Relaxed crystal structures

B2TeS2 (R-3m), relaxed in r2SCAN+rVV10:
{"group": "R-3m", "cell": {"a": 3.073, "c": 32.785}, "sites": [["B", "6c", 0, 0, 0.4741], ["Te", "3a", 0, 0, 0], ["S", "6c", 0, 0, 0.2179]]}

B2TeS2 (Cmcm), relaxed in r2SCAN+rVV10:
{"group": "Cmcm", "cell": {"a": 7.316, "b": 6.654, "c": 10.332}, "sites": [["Te", "4c", 0, 0.2958, 0.25], ["B", "8f", 0, 0.0924, 0.0884], ["S", "8f", 0, 0.8184, 0.0791]]}

B2TeS2 (P-1), relaxed in r2SCAN+rVV10:
{"group": "P-1", "cell": {"a": 5.268, "b": 6.06, "c": 36.723, "alpha": 87.46, "beta": 90.07, "gamma": 89.98}, "sites": [["Te", "2i", 0.0732, 0.7933, 0.4697], ["Te", "2i", 0.394, 0.4684, 0.4446], ["Te", "2i", 0.0528, 0.1526, 0.418], ["Te", "2i", 0.5481, 0.8563, 0.3751], ["Te", "2i", -0.105, 0.5393, 0.3487], ["Te", "2i", 0.5836, 0.2123, 0.3239], ["B", "2i", 0, -0.0062, 0.0231], ["B", "2i", 0, 0.4938, 0.0231], ["B", "2i", 0.5, 0.2438, 0.0231], ["B", "2i", 0.5, 0.7438, 0.0231], ["S", "2i", 0.3334, -0.0123, 0.046], ["S", "2i", 0.3334, 0.4877, 0.046], ["S", "2i", 0.8334, 0.2377, 0.046], ["S", "2i", 0.8334, 0.7377, 0.046], ["S", "2i", 0.0019, -0.0374, 0.1401], ["S", "2i", 0.0018, 0.4622, 0.1401], ["S", "2i", 0.5019, 0.2124, 0.1403], ["S", "2i", 0.5017, 0.7124, 0.1402], ["B", "2i", 0.335, -0.0437, 0.163], ["B", "2i", 0.3349, 0.4563, 0.163], ["B", "2i", 0.8355, 0.2062, 0.163], ["B", "2i", 0.8357, 0.7064, 0.1629], ["B", "2i", 0.335, -0.0563, 0.2093], ["B", "2i", 0.3347, 0.444, 0.2093], ["B", "2i", 0.8354, 0.1936, 0.2094], ["B", "2i", 0.8359, 0.6943, 0.2092], ["S", "2i", 0.6686, -0.063, 0.2321], ["S", "2i", 0.6688, 0.4387, 0.2319], ["S", "2i", 0.1687, 0.1876, 0.2323], ["S", "2i", 0.1686, 0.6877, 0.2323]]}

B2TeS2 (P1), relaxed in r2SCAN+rVV10:
{"group": "P1", "cell": {"a": 5.269, "b": 6.064, "c": 36.136, "alpha": 91.47, "beta": 86.94, "gamma": 90}, "sites": [["Te", "1a", 0.58, 0.3, 0.3288], ["Te", "1a", 0.8833, 0.6369, 0.3536], ["Te", "1a", 0.5269, 0.9645, 0.3806], ["Te", "1a", 0.0122, 0.2715, 0.4252], ["Te", "1a", 0.3483, 0.5971, 0.4509], ["Te", "1a", -0.0064, 0.9232, 0.4768], ["Te", "1a", 0.4771, 0.2223, 0.5218], ["Te", "1a", 0.8128, 0.5483, 0.5477], ["Te", "1a", 0.458, 0.874, 0.5733], ["Te", "1a", -0.06, 0.181, 0.618], ["Te", "1a", 0.2768, 0.509, 0.6451], ["Te", "1a", -0.0461, 0.8451, 0.6697], ["B", "1a", 0.101, -0.0465, 0.023], ["B", "1a", 0.101, 0.4535, 0.023], ["B", "1a", 0.601, 0.2035, 0.023], ["B", "1a", 0.601, 0.7035, 0.023], ["S", "1a", 0.4258, -0.0429, 0.0462], ["S", "1a", 0.4258, 0.4571, 0.0462], ["S", "1a", 0.9257, 0.2071, 0.0462], ["S", "1a", 0.9257, 0.7071, 0.0462], ["S", "1a", 0.0582, -0.0281, 0.1419], ["S", "1a", 0.0581, 0.4715, 0.1419], ["S", "1a", 0.5581, 0.2217, 0.142], ["S", "1a", 0.5579, 0.7217, 0.142], ["B", "1a", 0.3825, -0.0247, 0.1652], ["B", "1a", 0.3824, 0.4752, 0.1652], ["B", "1a", 0.8831, 0.2252, 0.1652], ["B", "1a", 0.8833, 0.7253, 0.1651], ["B", "1a", 0.365, -0.0177, 0.2123], ["B", "1a", 0.3646, 0.4826, 0.2123], ["B", "1a", 0.8654, 0.2322, 0.2123], ["B", "1a", 0.866, 0.7328, 0.2121], ["S", "1a", 0.6899, -0.0147, 0.2354], ["S", "1a", 0.6902, 0.4868, 0.2352], ["S", "1a", 0.1899, 0.236, 0.2357], ["S", "1a", 0.1899, 0.7361, 0.2356], ["B", "1a", 0.1186, -0.0537, 0.9759], ["B", "1a", 0.1186, 0.4463, 0.9759], ["B", "1a", 0.6186, 0.1963, 0.9759], ["B", "1a", 0.6186, 0.6963, 0.9759], ["S", "1a", 0.7939, -0.0573, 0.9527], ["S", "1a", 0.7939, 0.4427, 0.9527], ["S", "1a", 0.2939, 0.1927, 0.9527], ["S", "1a", 0.2939, 0.6927, 0.9527], ["S", "1a", 0.1616, -0.0719, 0.8568], ["S", "1a", 0.1618, 0.4281, 0.8569], ["S", "1a", 0.6613, 0.1779, 0.857], ["S", "1a", 0.6615, 0.6783, 0.857], ["B", "1a", 0.8365, -0.0754, 0.8337], ["B", "1a", 0.8364, 0.4244, 0.8338], ["B", "1a", 0.3371, 0.1746, 0.8336], ["B", "1a", 0.3372, 0.6745, 0.8336], ["B", "1a", 0.8542, -0.0824, 0.7866], ["B", "1a", 0.8538, 0.4169, 0.7868], ["B", "1a", 0.3546, 0.1675, 0.7865], ["B", "1a", 0.3551, 0.667, 0.7865], ["S", "1a", 0.5295, -0.0862, 0.7632], ["S", "1a", 0.5303, 0.4137, 0.7632], ["S", "1a", 1.0295, 0.1644, 0.7634], ["S", "1a", 1.0295, 0.663, 0.7637]]}

B2TeS2 (P2/m), relaxed in r2SCAN+rVV10:
{"group": "P2/m", "cell": {"a": 5.263, "b": 3.065, "c": 88.984, "beta": 89.83}, "sites": [["Te", "2m", 0.2252, 0, 0.3269], ["Te", "2m", 0.8358, 0, 0.3479], ["Te", "2m", 0.3413, 0, 0.3731], ["Te", "2m", 0.723, 0, 0.3953], ["Te", "2m", 0.2365, 0, 0.4201], ["Te", "2m", 0.8384, 0, 0.442], ["Te", "2m", 0.3042, 0, 0.4665], ["Te", "2m", 0.7347, 0, 0.4875], ["S", "2m", 0.8318, 0, 0.0194], ["S", "2n", 0.3318, 0.5, 0.0194], ["B", "2m", 0.1649, 0, 0.0287], ["B", "2n", 0.6649, 0.5, 0.0287], ["B", "2m", 0.1649, 0, 0.0478], ["B", "2n", 0.6649, 0.5, 0.0478], ["S", "2m", 0.498, 0, 0.0572], ["S", "2n", -0.002, 0.5, 0.0572], ["S", "2m", 0.1616, 0, 0.0959], ["S", "2n", 0.6616, 0.5, 0.0959], ["B", "2m", 0.4947, 0, 0.1053], ["B", "2n", -0.0053, 0.5, 0.1053], ["B", "2m", 0.4947, 0, 0.1244], ["B", "2n", -0.0053, 0.5, 0.1244], ["S", "2m", 0.8278, 0, 0.1338], ["S", "2n", 0.3278, 0.5, 0.1338], ["S", "2m", 0.4909, 0, 0.1725], ["S", "2n", -0.0091, 0.5, 0.1725], ["B", "2m", 0.8241, 0, 0.1819], ["B", "2n", 0.3241, 0.5, 0.1819], ["B", "2m", 0.824, 0, 0.201], ["B", "2n", 0.324, 0.5, 0.201], ["S", "2m", 0.1571, 0, 0.2103], ["S", "2n", 0.6572, 0.5, 0.2103], ["S", "2m", 0.8199, 0, 0.2491], ["S", "2n", 0.3198, 0.5, 0.2491], ["B", "2m", 0.1531, 0, 0.2585], ["B", "2n", 0.6527, 0.5, 0.2584], ["B", "2m", 0.1526, 0, 0.2776], ["B", "2n", 0.6533, 0.5, 0.2775], ["S", "2m", 0.4864, 0, 0.2869], ["S", "2n", -0.0143, 0.5, 0.2869]]}

B2TeS2 (P-1), relaxed in r2SCAN+rVV10:
{"group": "P-1", "cell": {"a": 5.274, "b": 6.09, "c": 48.595, "alpha": 91.24, "beta": 92.81, "gamma": 89.99}, "sites": [["Te", "2i", 0.506, -0.0276, 0.4585], ["Te", "2i", 0.1933, 0.3012, 0.4809], ["Te", "2i", 0.9133, 0.4684, 0.4382], ["Te", "2i", 0.2262, 0.7894, 0.4159], ["Te", "2i", -0.0718, 0.4879, 0.3555], ["Te", "2i", 0.6048, 0.1736, 0.3772], ["Te", "2i", 0.3344, 0.9959, 0.3337], ["Te", "2i", 0.6555, 0.6669, 0.3135], ["S", "2i", 0.8494, 0.006, 0.0355], ["S", "2i", 0.8494, 0.506, 0.0355], ["S", "2i", 0.3494, 0.256, 0.0355], ["S", "2i", 0.3494, 0.7561, 0.0355], ["B", "2i", 0.1905, 0.009, 0.0528], ["B", "2i", 0.1905, 0.509, 0.0528], ["B", "2i", 0.6905, 0.259, 0.0528], ["B", "2i", 0.6905, 0.759, 0.0528], ["B", "2i", 0.2063, 0.0151, 0.0878], ["B", "2i", 0.2063, 0.5151, 0.0878], ["B", "2i", 0.7063, 0.2651, 0.0878], ["B", "2i", 0.7063, 0.7651, 0.0878], ["S", "2i", 0.5475, 0.0181, 0.105], ["S", "2i", 0.5474, 0.5181, 0.105], ["S", "2i", 0.0475, 0.2681, 0.105], ["S", "2i", 0.0475, 0.7681, 0.105], ["S", "2i", 0.2464, 0.0301, 0.1761], ["S", "2i", 0.2463, 0.5302, 0.1762], ["S", "2i", 0.7464, 0.2803, 0.1761], ["S", "2i", 0.7461, 0.7802, 0.1761], ["B", "2i", 0.5876, 0.0334, 0.1933], ["B", "2i", 0.5874, 0.5331, 0.1934], ["B", "2i", 0.0874, 0.2829, 0.1934], ["B", "2i", 0.0871, 0.7833, 0.1933], ["B", "2i", 0.6036, 0.04, 0.2283], ["B", "2i", 0.6033, 0.5388, 0.2284], ["B", "2i", 0.1034, 0.2888, 0.2283], ["B", "2i", 0.1023, 0.7895, 0.2283], ["S", "2i", 0.9442, 0.0423, 0.2457], ["S", "2i", 0.9449, 0.5418, 0.2455], ["S", "2i", 0.4443, 0.2921, 0.2457], ["S", "2i", 0.4437, 0.7929, 0.2454]]}

B2TeS2 (P-1), relaxed in r2SCAN+rVV10:
{"group": "P-1", "cell": {"a": 5.3, "b": 9.128, "c": 23.792, "alpha": 94.66, "beta": 84.19, "gamma": 89.84}, "sites": [["Te", "2i", -0.044, 0.4786, 0.4053], ["Te", "2i", -0.0395, 0.9816, 0.3977], ["Te", "2i", 0.2736, 0.1762, 0.4541], ["Te", "2i", 0.274, 0.706, 0.4468], ["Te", "2i", 0.63, 0.194, 0.3627], ["Te", "2i", 0.6369, 0.6601, 0.3562], ["S", "2i", 0.8005, 0.0155, 0.073], ["S", "2i", 0.8007, 0.3487, 0.0733], ["S", "2i", 0.8004, 0.6819, 0.0731], ["S", "2i", 0.3009, 0.182, 0.0731], ["S", "2i", 0.3008, 0.5153, 0.0731], ["S", "2i", 0.3006, 0.8487, 0.0729], ["B", "2i", 0.1176, 0.0228, 0.1084], ["B", "2i", 0.1182, 0.3562, 0.1085], ["B", "2i", 0.1176, 0.6897, 0.1083], ["B", "2i", 0.6177, 0.1896, 0.1086], ["B", "2i", 0.6176, 0.5229, 0.1086], ["B", "2i", 0.6178, 0.8563, 0.1084], ["B", "2i", 0.0846, 0.038, 0.1804], ["B", "2i", 0.0856, 0.3715, 0.1805], ["B", "2i", 0.0843, 0.7054, 0.1803], ["B", "2i", 0.5839, 0.205, 0.1807], ["B", "2i", 0.5838, 0.5383, 0.1807], ["B", "2i", 0.5842, 0.8718, 0.1803], ["S", "2i", 0.4008, 0.0456, 0.2158], ["S", "2i", 0.4016, 0.3792, 0.2163], ["S", "2i", 0.4007, 0.713, 0.2157], ["S", "2i", -0.0977, 0.2124, 0.2157], ["S", "2i", -0.0975, 0.5459, 0.2155], ["S", "2i", -0.099, 0.8793, 0.2159]]}

B2TeS2 (P1), relaxed in r2SCAN+rVV10:
{"group": "P1", "cell": {"a": 5.307, "b": 9.131, "c": 23.491, "alpha": 91.76, "beta": 85.85, "gamma": 90}, "sites": [["Te", "1a", 0, 0.308, 0.4136], ["Te", "1a", 0.0036, 0.8068, 0.4119], ["Te", "1a", 0.3197, 0.1012, 0.4604], ["Te", "1a", 0.3197, 0.6068, 0.4628], ["Te", "1a", 0.6673, 0.1066, 0.367], ["Te", "1a", 0.6694, 0.5965, 0.3695], ["Te", "1a", -0.0291, 0.5727, 0.5983], ["Te", "1a", -0.0262, 0.071, 0.5991], ["Te", "1a", 0.3048, 0.3787, 0.6447], ["Te", "1a", 0.3067, 0.8675, 0.6417], ["Te", "1a", 0.6509, 0.3589, 0.5508], ["Te", "1a", 0.6577, 0.8628, 0.5488], ["S", "1a", 0.7971, 0.0059, 0.0794], ["S", "1a", 0.7974, 0.339, 0.0795], ["S", "1a", 0.797, 0.6723, 0.0793], ["S", "1a", 0.2976, 0.1724, 0.0794], ["S", "1a", 0.2974, 0.5057, 0.0793], ["S", "1a", 0.2973, 0.8391, 0.0792], ["B", "1a", 0.1189, 0.0084, 0.1149], ["B", "1a", 0.1196, 0.3419, 0.115], ["B", "1a", 0.1188, 0.6753, 0.1148], ["B", "1a", 0.619, 0.1753, 0.1152], ["B", "1a", 0.619, 0.5085, 0.1151], ["B", "1a", 0.6191, 0.8419, 0.1149], ["B", "1a", 0.095, 0.0139, 0.1874], ["B", "1a", 0.0963, 0.3477, 0.1875], ["B", "1a", 0.0952, 0.6812, 0.1873], ["B", "1a", 0.5948, 0.181, 0.1878], ["B", "1a", 0.5947, 0.5143, 0.1876], ["B", "1a", 0.5949, 0.8475, 0.1874], ["S", "1a", 0.4161, 0.0166, 0.223], ["S", "1a", 0.4171, 0.3506, 0.2236], ["S", "1a", 0.416, 0.684, 0.223], ["S", "1a", -0.0821, 0.1837, 0.2229], ["S", "1a", -0.0822, 0.5172, 0.2228], ["S", "1a", -0.0835, 0.8503, 0.2232], ["S", "1a", 0.1766, -0.006, 0.9322], ["S", "1a", 0.1766, 0.3276, 0.9321], ["S", "1a", 0.1763, 0.6607, 0.9319], ["S", "1a", 0.6764, 0.1608, 0.9323], ["S", "1a", 0.6762, 0.4941, 0.9321], ["S", "1a", 0.6762, 0.8274, 0.9321], ["B", "1a", 0.8549, -0.0086, 0.8967], ["B", "1a", 0.8548, 0.3245, 0.8966], ["B", "1a", 0.8542, 0.658, 0.8965], ["B", "1a", 0.3546, 0.158, 0.8966], ["B", "1a", 0.3548, 0.4913, 0.8963], ["B", "1a", 0.3547, 0.8246, 0.8964], ["B", "1a", 0.8785, -0.0141, 0.8242], ["B", "1a", 0.8787, 0.3186, 0.8241], ["B", "1a", 0.8774, 0.6523, 0.824], ["B", "1a", 0.3788, 0.1521, 0.8241], ["B", "1a", 0.3789, 0.4856, 0.8237], ["B", "1a", 0.379, 0.819, 0.8239], ["S", "1a", 0.5577, -0.0169, 0.7885], ["S", "1a", 0.5576, 0.3157, 0.7885], ["S", "1a", 0.5566, 0.6496, 0.7879], ["S", "1a", 0.0572, 0.1494, 0.7883], ["S", "1a", 0.0558, 0.4828, 0.7886], ["S", "1a", 0.0559, 0.8162, 0.7887]]}

B2TeS2 (P21/m), relaxed in r2SCAN+rVV10:
{"group": "P2_1/m", "cell": {"a": 5.301, "b": 3.068, "c": 44.763, "beta": 92.2}, "sites": [["B", "2e", 0.1725, 0.25, 0.2498], ["B", "2e", 0.1843, 0.25, 0.2878], ["B", "2e", 0.2203, 0.25, 0.404], ["B", "2e", 0.2322, 0.25, 0.4419], ["B", "2e", 0.2678, 0.25, 0.5581], ["B", "2e", 0.2797, 0.25, 0.596], ["B", "2e", 0.3152, 0.25, 0.7121], ["B", "2e", 0.3271, 0.25, 0.75], ["Te", "2e", 0.2046, 0.25, 0.8741], ["Te", "2e", 0.2713, 0.25, 0.0598], ["Te", "2e", 0.6962, 0.25, 0.8479], ["Te", "2e", 0.7625, 0.25, 0.033], ["S", "2e", 0.0008, 0.25, 0.7688], ["S", "2e", 0.5009, 0.25, 0.2314], ["S", "2e", 0.5477, 0.25, 0.3854], ["S", "2e", 0.5952, 0.25, 0.5395], ["S", "2e", 0.6431, 0.25, 0.6936], ["S", "2e", 0.8574, 0.25, 0.3065], ["S", "2e", 0.9048, 0.25, 0.4605], ["S", "2e", 0.9523, 0.25, 0.6146]]}
